Relaxed structures: amorphous Al0.7Sn0.3O1.2N0.3 on GaN

The learned potential PET-MAD made the insulator by melting and quenching. DFT then relaxed each cell, the stacks only partly.

A periodic stack with two interfaces, and hydrogen caps where the channel is cut (Al35Ga120H18N137O66Sn15), relaxed in r2SCAN:
391
Lattice="9.5674 5.5237 0 -9.5674 5.5237 0 0 0 46.0133" pbc="T T T"
Ga 6.379 5.571 0.024
Ga -0.033 0.019 0.104
Ga -6.392 5.503 0.127
Ga 0.019 5.516 0.132
Ga -1.594 8.315 0.053
Ga 1.624 8.323 0.144
N -3.24 7.383 0.49
N -3.147 1.88 0.643
N 0.107 1.89 0.558
N -4.752 4.603 0.606
N 1.641 4.604 0.594
N 4.761 4.632 0.558
N 3.217 7.388 0.639
N -1.581 4.602 0.674
N 7.939 4.616 0.702
N 0.015 7.382 0.679
N 1.566 10.134 0.722
N -6.349 7.302 0.771
Ga 0.021 1.862 2.55
Ga 4.776 4.607 2.539
Ga -3.212 7.366 2.535
Ga -3.183 1.851 2.581
Ga -7.977 4.607 2.645
Ga -4.775 4.599 2.575
Ga -1.6 4.596 2.603
Ga 1.612 4.597 2.567
Ga 7.963 4.607 2.625
Ga 0.002 7.369 2.628
Ga 3.202 7.358 2.584
Ga -6.378 7.362 2.651
N 0 0 3.237
N -4.784 2.762 3.237
N -1.595 2.762 3.237
N 1.595 2.762 3.237
N 4.784 2.762 3.237
N -6.378 5.524 3.237
N -3.189 5.524 3.237
N 0 5.524 3.237
N 3.189 5.524 3.237
N 6.378 5.524 3.237
N -1.595 8.286 3.237
N 1.595 8.286 3.237
Ga 0 0 5.194
Ga -4.784 2.762 5.194
Ga -1.595 2.762 5.194
Ga 1.595 2.762 5.194
Ga 4.784 2.762 5.194
Ga -6.378 5.524 5.194
Ga -3.189 5.524 5.194
Ga 0 5.524 5.194
Ga 3.189 5.524 5.194
Ga 6.378 5.524 5.194
Ga -1.595 8.286 5.194
Ga 1.595 8.286 5.194
N -3.189 1.841 5.835
N 0 1.841 5.835
N 3.189 1.841 5.835
N -7.973 4.603 5.835
N -4.784 4.603 5.835
N -1.595 4.603 5.835
N 1.595 4.603 5.835
N 4.784 4.603 5.835
N 7.973 4.603 5.835
N -3.189 7.365 5.835
N 0 7.365 5.835
N 3.189 7.365 5.835
Ga -3.189 1.841 7.792
Ga 0 1.841 7.792
Ga 3.189 1.841 7.792
Ga -7.973 4.603 7.792
Ga -4.784 4.603 7.792
Ga -1.595 4.603 7.792
Ga 1.595 4.603 7.792
Ga 4.784 4.603 7.792
Ga 7.973 4.603 7.792
Ga -3.189 7.365 7.792
Ga 0 7.365 7.792
Ga 3.189 7.365 7.792
N 0 0 8.432
N -4.784 2.762 8.432
N -1.595 2.762 8.432
N 1.595 2.762 8.432
N 4.784 2.762 8.432
N -6.378 5.524 8.432
N -3.189 5.524 8.432
N 0 5.524 8.432
N 3.189 5.524 8.432
N 6.378 5.524 8.432
N -1.595 8.286 8.432
N 1.595 8.286 8.432
Ga 0 0 10.389
Ga -4.784 2.762 10.389
Ga -1.595 2.762 10.389
Ga 1.595 2.762 10.389
Ga 4.784 2.762 10.389
Ga -6.378 5.524 10.389
Ga -3.189 5.524 10.389
Ga 0 5.524 10.389
Ga 3.189 5.524 10.389
Ga 6.378 5.524 10.389
Ga -1.595 8.286 10.389
Ga 1.595 8.286 10.389
N -3.189 1.841 11.029
N 0 1.841 11.029
N 3.189 1.841 11.029
N -7.973 4.603 11.029
N -4.784 4.603 11.029
N -1.595 4.603 11.029
N 1.595 4.603 11.029
N 4.784 4.603 11.029
N 7.973 4.603 11.029
N -3.189 7.365 11.029
N 0 7.365 11.029
N 3.189 7.365 11.029
H -3.189 1.841 12.049
H 0 1.841 12.049
H 3.189 1.841 12.049
H -7.973 4.603 12.049
H -1.595 4.603 12.049
H 4.784 4.603 12.049
H -3.189 7.365 12.049
H 0 7.365 12.049
H 3.189 7.365 12.049
H -3.189 1.841 16.009
H 0 1.841 16.009
H 3.189 1.841 16.009
H -7.973 4.603 16.009
H -1.595 4.603 16.009
H 4.784 4.603 16.009
H -3.189 7.365 16.009
H 0 7.365 16.009
H 3.189 7.365 16.009
N -3.189 1.841 17.029
N 0 1.841 17.029
N 3.189 1.841 17.029
N -7.973 4.603 17.029
N -4.784 4.603 17.029
N -1.595 4.603 17.029
N 1.595 4.603 17.029
N 4.784 4.603 17.029
N 7.973 4.603 17.029
N -3.189 7.365 17.029
N 0 7.365 17.029
N 3.189 7.365 17.029
Ga 0 0 17.669
Ga -4.784 2.762 17.669
Ga -1.595 2.762 17.669
Ga 1.595 2.762 17.669
Ga 4.784 2.762 17.669
Ga -6.378 5.524 17.669
Ga -3.189 5.524 17.669
Ga 0 5.524 17.669
Ga 3.189 5.524 17.669
Ga 6.378 5.524 17.669
Ga -1.595 8.286 17.669
Ga 1.595 8.286 17.669
N 0 0 19.626
N -4.784 2.762 19.626
N -1.595 2.762 19.626
N 1.595 2.762 19.626
N 4.784 2.762 19.626
N -6.378 5.524 19.626
N -3.189 5.524 19.626
N 0 5.524 19.626
N 3.189 5.524 19.626
N 6.378 5.524 19.626
N -1.595 8.286 19.626
N 1.595 8.286 19.626
Ga -3.189 1.841 20.266
Ga 0 1.841 20.266
Ga 3.189 1.841 20.266
Ga -7.973 4.603 20.266
Ga -4.784 4.603 20.266
Ga -1.595 4.603 20.266
Ga 1.595 4.603 20.266
Ga 4.784 4.603 20.266
Ga 7.973 4.603 20.266
Ga -3.189 7.365 20.266
Ga 0 7.365 20.266
Ga 3.189 7.365 20.266
N -3.189 1.841 22.223
N 0 1.841 22.223
N 3.189 1.841 22.223
N -7.973 4.603 22.223
N -4.784 4.603 22.223
N -1.595 4.603 22.223
N 1.595 4.603 22.223
N 4.784 4.603 22.223
N 7.973 4.603 22.223
N -3.189 7.365 22.223
N 0 7.365 22.223
N 3.189 7.365 22.223
Ga 0 0 22.863
Ga -4.784 2.762 22.863
Ga -1.595 2.762 22.863
Ga 1.595 2.762 22.863
Ga 4.784 2.762 22.863
Ga -6.378 5.524 22.863
Ga -3.189 5.524 22.863
Ga 0 5.524 22.863
Ga 3.189 5.524 22.863
Ga 6.378 5.524 22.863
Ga -1.595 8.286 22.863
Ga 1.595 8.286 22.863
N 0 0 24.82
N -4.784 2.762 24.82
N -1.595 2.762 24.82
N 1.595 2.762 24.82
N 4.784 2.762 24.82
N -6.378 5.524 24.82
N -3.189 5.524 24.82
N 0 5.524 24.82
N 3.189 5.524 24.82
N 6.378 5.524 24.82
N -1.595 8.286 24.82
N 1.595 8.286 24.82
Ga -3.187 1.841 25.439
Ga 4.787 4.599 25.448
Ga 3.185 7.37 25.432
Ga -1.588 10.124 25.448
Ga 0.015 1.847 25.486
Ga 3.179 1.848 25.493
Ga -4.778 4.605 25.475
Ga -1.606 4.617 25.481
Ga 1.583 4.594 25.481
Ga -3.197 7.358 25.49
Ga -0.008 7.359 25.479
Ga 1.593 10.121 25.457
N 0.049 1.85 27.444
N -4.8 4.575 27.426
N -1.641 4.642 27.414
N 1.568 4.6 27.442
N 4.783 4.599 27.395
N 6.372 7.345 27.368
N -3.232 7.357 27.449
N 3.157 7.377 27.359
N -1.577 10.11 27.394
N 1.58 10.097 27.395
N 3.162 1.846 27.468
N -0.048 7.349 27.454
Ga -1.585 2.782 28.011
Ga -9.55 5.523 28.031
Ga -6.395 5.497 28.028
Ga 3.179 5.544 27.957
Ga 6.392 5.502 27.973
Ga 4.765 8.249 27.962
Ga -1.645 8.276 28.033
Ga 1.563 8.268 28.039
Ga 4.747 2.773 28.072
Ga -0.048 5.495 28.094
Ga 1.605 2.798 28.219
Ga -3.245 5.498 28.215
N -1.76 2.789 29.824
O -6.57 5.319 29.849
O 6.733 5.617 29.826
O 3.298 5.677 29.775
O 1.599 7.848 29.849
O 4.792 7.938 29.845
O -1.894 8.458 29.946
O 0.038 10.835 29.893
O 4.755 2.977 29.962
O -0.093 5.435 29.982
N -3.579 5.826 30.038
N 1.677 2.894 30.233
Al 6.426 7.312 30.357
Al -1.487 10.155 30.558
Al 3.201 7.32 30.742
Al -3.4 7.56 30.663
Al 0.55 6.805 30.849
Sn -0.376 3.419 31.094
Sn 3.358 4.097 31.071
Sn -7.885 6.26 31.08
Sn -4.88 4.809 31.219
O 2.012 6.31 31.801
O 3.331 8.857 31.757
O 4.563 5.356 32.022
O 0.196 1.658 32.093
O -6.033 6.284 32.148
O 6.393 7.298 32.065
N 8.021 4.672 32.393
O -0.2 7.316 32.407
N -3.535 7.753 32.464
N -1.509 4.154 32.63
O -8.326 4.897 32.632
O 3.1 3.24 33.041
Sn 6.22 5.555 33.105
O -4.33 4.385 33.152
Al -5.186 7.454 33.214
Al -0.154 0.397 33.331
Al 2.636 9.524 33.327
Al 1.262 6.77 33.361
Sn -1.822 8.359 33.357
Sn -2.959 2.998 33.674
O 2.476 7.833 34.031
O -1.65 1.096 34.124
Sn -0.862 4.911 34.365
N 1.039 5.28 34.352
O 5.35 7.065 34.415
Al 2.412 4.075 34.49
O 6.23 4.224 34.617
O 0.73 1.084 34.881
O -6.805 4.809 34.892
O -2.218 6.329 34.887
O -5.267 6.939 34.901
Al 3.7 6.967 35.009
O -0.682 8.363 34.977
O 3.501 5.233 35.214
O -1.529 3.331 35.394
Al -3.868 6.061 35.586
Al -7.116 6.564 35.607
Al -0.868 1.642 35.706
O 2.457 2.996 35.95
O -4.222 4.455 36.002
Al 6.305 5.03 36.159
Al -5.891 4.189 36.281
Al -1.598 7.681 36.331
O 3.603 7.937 36.511
O 7.308 6.391 36.636
Al 3.326 4.309 37.018
O -3.249 6.907 37.05
O 4.901 5.377 37.205
O -6.628 5.61 37.223
N -2.227 9.294 37.219
O -0.013 1.359 37.358
O -0.748 6.493 37.477
O 2.442 5.798 37.662
Al 3.962 6.812 37.87
Sn 8.188 5.442 38.224
Al 0.763 5.785 38.181
Al -2.346 6.081 38.382
N 3.826 3.316 38.586
Sn -3.722 8.801 38.589
Al 0.421 2.418 38.664
O 0.616 4.12 38.685
O -2.403 4.45 38.858
Al -6.809 5.598 39.003
O 4.497 7.653 39.233
O 2.401 9.403 39.45
O 6.592 5.053 39.51
O -0.138 10.251 39.62
N 1.728 1.539 39.707
O 0.796 6.674 39.721
N -2.838 7.291 39.722
O -0.982 1.97 39.777
O -5.271 5.277 39.958
Al 2.813 3.098 40.135
Al -5.386 3.366 40.392
Sn -2.05 3.561 40.537
Sn 1.139 8.475 40.648
Sn 0.229 0.685 41.037
Sn -4.283 6.785 40.977
Al 0.657 5.506 41.144
O 2.167 4.523 41.178
Al 6.582 5.076 41.239
N 3.882 2.607 41.62
N -3.707 3.184 41.661
N -0.82 4.608 41.718
O 3.002 8.341 41.723
O 5.143 5.812 42.013
O 7.919 6.096 41.998
O 0.533 9.803 42.033
O 0.589 7.06 42.084
O -2.619 9.237 42.207
O 1.555 0.998 42.557
O -4.925 5.798 42.615
Sn 3.634 4.417 42.762
Al 6.041 7.087 43.033
Al -4.169 4.271 43.15
Al -6.336 6.938 43.119
Al 7.92 4.602 43.406
Al 3.136 7.641 43.373
Al -1.275 4.539 43.486
Al -8.209 4.928 43.498
Al 0.087 7.421 43.694
N 2.979 5.907 43.961
N 4.795 8.254 44.033
O -1.442 2.915 44.127
O -2.906 5.117 44.103
O 6.664 5.74 44.215
O -1.236 8.446 44.24
O 1.601 8.426 44.196
O -6.723 5.47 44.318
O -0.221 5.765 44.302
O -0.158 10.792 44.305
N 3.328 2.878 44.353
Ga 3.175 5.586 45.821
Ga -4.743 2.76 45.946
Ga -1.536 2.758 45.945
Ga 1.823 2.783 45.908
Ga 4.625 2.787 45.899
Ga -3.145 5.498 45.957

A periodic stack with two interfaces, and hydrogen caps where the channel is cut (Al35Ga120H18N137O66Sn15), relaxed in r2SCAN:
391
Lattice="9.5674 5.5237 0 -9.5674 5.5237 0 0 0 46.5085" pbc="T T T"
Ga -4.762 2.819 0.022
Ga 1.611 2.843 0.105
Ga -9.5 5.553 0.07
Ga -6.342 5.577 0.061
Ga -3.141 5.563 0.064
Ga 0.007 5.569 0.123
N 0.025 1.884 0.64
N 3.213 1.909 0.636
N -7.914 4.622 0.649
N -1.569 4.577 0.629
N 8.004 4.643 0.596
N 1.643 4.683 0.641
N 4.823 4.688 0.564
N -3.182 7.414 0.638
N 0.028 7.417 0.647
N -3.197 1.89 0.711
N -4.751 4.677 0.655
N 3.211 7.413 0.651
Ga 4.791 4.624 2.542
Ga -3.191 1.844 2.601
Ga -0.007 1.849 2.591
Ga 3.199 1.851 2.594
Ga -4.779 4.607 2.604
Ga -1.595 4.585 2.588
Ga 1.608 4.621 2.606
Ga 7.969 4.607 2.568
Ga -3.191 7.376 2.583
Ga 0.008 7.384 2.586
Ga 3.189 7.37 2.575
Ga 1.604 10.119 2.591
N 0 0 3.237
N -4.784 2.762 3.237
N -1.595 2.762 3.237
N 1.595 2.762 3.237
N 4.784 2.762 3.237
N -6.378 5.524 3.237
N -3.189 5.524 3.237
N 0 5.524 3.237
N 3.189 5.524 3.237
N 6.378 5.524 3.237
N -1.595 8.286 3.237
N 1.595 8.286 3.237
Ga 0 0 5.194
Ga -4.784 2.762 5.194
Ga -1.595 2.762 5.194
Ga 1.595 2.762 5.194
Ga 4.784 2.762 5.194
Ga -6.378 5.524 5.194
Ga -3.189 5.524 5.194
Ga 0 5.524 5.194
Ga 3.189 5.524 5.194
Ga 6.378 5.524 5.194
Ga -1.595 8.286 5.194
Ga 1.595 8.286 5.194
N -3.189 1.841 5.835
N 0 1.841 5.835
N 3.189 1.841 5.835
N -7.973 4.603 5.835
N -4.784 4.603 5.835
N -1.595 4.603 5.835
N 1.595 4.603 5.835
N 4.784 4.603 5.835
N 7.973 4.603 5.835
N -3.189 7.365 5.835
N 0 7.365 5.835
N 3.189 7.365 5.835
Ga -3.189 1.841 7.792
Ga 0 1.841 7.792
Ga 3.189 1.841 7.792
Ga -7.973 4.603 7.792
Ga -4.784 4.603 7.792
Ga -1.595 4.603 7.792
Ga 1.595 4.603 7.792
Ga 4.784 4.603 7.792
Ga 7.973 4.603 7.792
Ga -3.189 7.365 7.792
Ga 0 7.365 7.792
Ga 3.189 7.365 7.792
N 0 0 8.432
N -4.784 2.762 8.432
N -1.595 2.762 8.432
N 1.595 2.762 8.432
N 4.784 2.762 8.432
N -6.378 5.524 8.432
N -3.189 5.524 8.432
N 0 5.524 8.432
N 3.189 5.524 8.432
N 6.378 5.524 8.432
N -1.595 8.286 8.432
N 1.595 8.286 8.432
Ga 0 0 10.389
Ga -4.784 2.762 10.389
Ga -1.595 2.762 10.389
Ga 1.595 2.762 10.389
Ga 4.784 2.762 10.389
Ga -6.378 5.524 10.389
Ga -3.189 5.524 10.389
Ga 0 5.524 10.389
Ga 3.189 5.524 10.389
Ga 6.378 5.524 10.389
Ga -1.595 8.286 10.389
Ga 1.595 8.286 10.389
N -3.189 1.841 11.029
N 0 1.841 11.029
N 3.189 1.841 11.029
N -7.973 4.603 11.029
N -4.784 4.603 11.029
N -1.595 4.603 11.029
N 1.595 4.603 11.029
N 4.784 4.603 11.029
N 7.973 4.603 11.029
N -3.189 7.365 11.029
N 0 7.365 11.029
N 3.189 7.365 11.029
H -3.189 1.841 12.049
H 0 1.841 12.049
H 3.189 1.841 12.049
H -7.973 4.603 12.049
H -1.595 4.603 12.049
H 4.784 4.603 12.049
H -3.189 7.365 12.049
H 0 7.365 12.049
H 3.189 7.365 12.049
H -3.189 1.841 16.009
H 0 1.841 16.009
H 3.189 1.841 16.009
H -7.973 4.603 16.009
H -1.595 4.603 16.009
H 4.784 4.603 16.009
H -3.189 7.365 16.009
H 0 7.365 16.009
H 3.189 7.365 16.009
N -3.189 1.841 17.029
N 0 1.841 17.029
N 3.189 1.841 17.029
N -7.973 4.603 17.029
N -4.784 4.603 17.029
N -1.595 4.603 17.029
N 1.595 4.603 17.029
N 4.784 4.603 17.029
N 7.973 4.603 17.029
N -3.189 7.365 17.029
N 0 7.365 17.029
N 3.189 7.365 17.029
Ga 0 0 17.669
Ga -4.784 2.762 17.669
Ga -1.595 2.762 17.669
Ga 1.595 2.762 17.669
Ga 4.784 2.762 17.669
Ga -6.378 5.524 17.669
Ga -3.189 5.524 17.669
Ga 0 5.524 17.669
Ga 3.189 5.524 17.669
Ga 6.378 5.524 17.669
Ga -1.595 8.286 17.669
Ga 1.595 8.286 17.669
N 0 0 19.626
N -4.784 2.762 19.626
N -1.595 2.762 19.626
N 1.595 2.762 19.626
N 4.784 2.762 19.626
N -6.378 5.524 19.626
N -3.189 5.524 19.626
N 0 5.524 19.626
N 3.189 5.524 19.626
N 6.378 5.524 19.626
N -1.595 8.286 19.626
N 1.595 8.286 19.626
Ga -3.189 1.841 20.266
Ga 0 1.841 20.266
Ga 3.189 1.841 20.266
Ga -7.973 4.603 20.266
Ga -4.784 4.603 20.266
Ga -1.595 4.603 20.266
Ga 1.595 4.603 20.266
Ga 4.784 4.603 20.266
Ga 7.973 4.603 20.266
Ga -3.189 7.365 20.266
Ga 0 7.365 20.266
Ga 3.189 7.365 20.266
N -3.189 1.841 22.223
N 0 1.841 22.223
N 3.189 1.841 22.223
N -7.973 4.603 22.223
N -4.784 4.603 22.223
N -1.595 4.603 22.223
N 1.595 4.603 22.223
N 4.784 4.603 22.223
N 7.973 4.603 22.223
N -3.189 7.365 22.223
N 0 7.365 22.223
N 3.189 7.365 22.223
Ga 0 0 22.863
Ga -4.784 2.762 22.863
Ga -1.595 2.762 22.863
Ga 1.595 2.762 22.863
Ga 4.784 2.762 22.863
Ga -6.378 5.524 22.863
Ga -3.189 5.524 22.863
Ga 0 5.524 22.863
Ga 3.189 5.524 22.863
Ga 6.378 5.524 22.863
Ga -1.595 8.286 22.863
Ga 1.595 8.286 22.863
N 0 0 24.82
N -4.784 2.762 24.82
N -1.595 2.762 24.82
N 1.595 2.762 24.82
N 4.784 2.762 24.82
N -6.378 5.524 24.82
N -3.189 5.524 24.82
N 0 5.524 24.82
N 3.189 5.524 24.82
N 6.378 5.524 24.82
N -1.595 8.286 24.82
N 1.595 8.286 24.82
Ga -6.379 7.36 25.44
Ga -1.606 10.117 25.432
Ga 1.593 10.125 25.425
Ga -3.181 1.841 25.496
Ga -0.01 1.841 25.472
Ga -4.786 4.603 25.494
Ga -1.596 4.597 25.518
Ga 1.59 4.606 25.461
Ga 4.778 4.596 25.459
Ga -3.194 7.353 25.453
Ga -0.007 7.362 25.465
Ga 3.19 7.358 25.46
N 1.554 10.094 27.342
N -0.019 1.796 27.45
N 4.749 4.547 27.401
N 1.566 4.57 27.404
N -6.409 7.312 27.376
N -3.22 7.295 27.38
N 3.173 7.321 27.42
N -0.036 7.362 27.426
N -1.658 10.072 27.358
N -4.83 4.561 27.489
N -1.605 4.559 27.49
N 6.381 7.334 27.492
Ga 1.584 2.724 27.961
Ga -6.465 5.477 28.039
Ga 6.345 5.456 28.025
Ga -4.808 8.2 28.025
Ga -1.663 8.235 28.003
Ga 1.568 8.28 27.987
Ga -0.054 10.971 27.965
Ga -0.016 5.528 28.131
Ga 3.162 5.468 28.065
Ga 4.759 8.236 28.058
Ga -1.563 2.725 28.23
Ga -3.208 5.476 28.154
O -0.21 10.507 29.734
O -6.98 5.71 29.837
O 1.884 8.46 29.82
O 1.728 2.814 29.909
O 6.325 5.044 29.879
N -4.906 8.101 29.941
O -1.939 8.167 29.905
N 3.265 5.461 30.012
O -3.295 5.612 29.967
N 0.351 5.598 29.952
O 4.742 7.986 30.003
N -1.602 2.52 30.136
Al 4.736 4.395 30.514
Al 3.096 7.308 30.549
Al 1.685 4.567 30.644
Al -6.438 7.227 30.568
Al -3.361 7.211 30.638
Al -1.643 9.847 30.654
Al 1.355 10.107 30.81
Al -3.258 2.521 30.857
Sn 0.026 6.983 31.332
Sn 0.024 2.22 31.4
O -0.19 8.966 31.622
O 2.117 7.086 32.045
N 0.559 0.388 32.094
O -6.898 4.173 32.099
O 4.471 4.096 32.205
N 1.19 3.745 32.291
O 7.178 4.815 32.275
O -6.489 7.191 32.322
O -3.129 7.551 32.345
O -3.396 2.079 32.466
N -0.574 6.316 33.079
Al 3.153 3.288 33.206
Al 2.305 8.383 33.283
Al 5.845 3.603 33.358
Al 6.639 6.237 33.365
Sn -7.436 5.703 33.555
Sn -0.61 9.903 33.553
Al -2.086 7 33.812
Sn 0.464 4.814 33.993
O 2.613 4.781 34.125
O 8.18 6.18 34.216
O 5.406 5.382 34.267
O -5.008 8.151 34.267
O -2.115 8.763 34.285
N 1.183 9.445 34.315
O 3.61 7.75 34.375
O -0.988 3.383 34.67
O -5.711 5.22 34.778
Al 3.791 5.926 34.837
N 1.389 1.549 34.944
N -2.899 6.05 35.096
Al -4.589 6.623 35.128
Al -0.504 1.771 35.277
Al -5.239 3.559 35.395
Al -1.953 4.594 35.748
O -3.514 3.475 35.835
N -0.073 5.52 35.869
N 3.344 5.733 36.604
O -5.287 7.252 36.738
Sn 2.237 1.575 36.758
O -1.012 1.301 36.87
Sn 1.48 5.248 37.084
O 3.852 8.759 37.073
N 1.431 3.218 37.482
Al -3.752 3.256 37.614
O -1.998 4.262 37.735
O 5.772 6.947 37.714
Al 4.529 5.671 37.899
Al -4.351 8.1 37.972
O 5.688 4.285 38.105
O -2.711 7.356 38.15
O -7.37 5.509 38.228
O -4.437 4.953 38.261
Al -6.058 4.263 38.424
Sn 7.461 6.126 38.415
Al -2.859 5.635 38.518
O -0.976 9.922 38.643
Sn 0.051 3.291 38.927
O 0.741 5.248 39.128
Al -1.576 8.355 39.206
O 4.301 2.64 39.468
Sn -8.999 5.501 39.528
N -0.694 1.508 39.594
O 3.943 5.629 39.587
O -3.426 2.944 39.729
O 3.377 8.714 39.846
O -0.238 7.577 39.894
Al 5.418 4.182 40.208
O -2.756 5.619 40.274
O 6.391 5.718 40.254
O 1.556 2.824 40.394
O -2.756 8.498 40.547
Sn 4.846 7.142 40.556
Al 3.219 2.772 40.845
O -0.858 3.888 40.81
Al -2.608 3.963 40.917
Sn 0.507 6.179 41.042
O 1.198 10.166 41.083
Al 2.377 8.938 41.305
Al -2.686 6.955 41.433
Al 0.411 3.075 41.736
O 4.475 3.777 41.701
O 1.973 7.298 41.846
O -1.201 6.493 42.307
O 3.044 1.896 42.412
O 1.106 4.621 42.364
O -3.249 3.68 42.493
O -4.02 6.693 42.539
O 4.746 6.991 42.511
O 0.22 1.595 42.571
O -6.151 3.889 42.599
Al -4.975 8.123 43.071
Sn 8.322 5.003 43.43
Sn -4.642 4.811 43.644
Al -3.492 2.167 43.653
Al 3.187 7.709 43.727
Sn 1.714 1.211 43.792
Al 1.499 4.818 44.096
Al -1.434 6.452 44.088
O 2.888 5.815 44.546
N -1.923 2.095 44.617
N 6.934 6.217 44.605
O 1.786 8.285 44.606
N -4.838 2.965 44.66
O 1.632 3.081 44.704
O 4.8 3.076 44.654
O -9.179 5.54 44.724
O -0.034 5.508 44.725
O -2.942 5.558 44.686
O -6.198 5.861 44.661
O -1.526 8.097 44.662
Ga -1.624 2.715 46.399
Ga 4.816 2.837 46.435
Ga 3.235 5.628 46.432
Ga 6.429 5.641 46.419
Ga 1.634 8.313 46.388
Ga -1.575 8.319 46.484
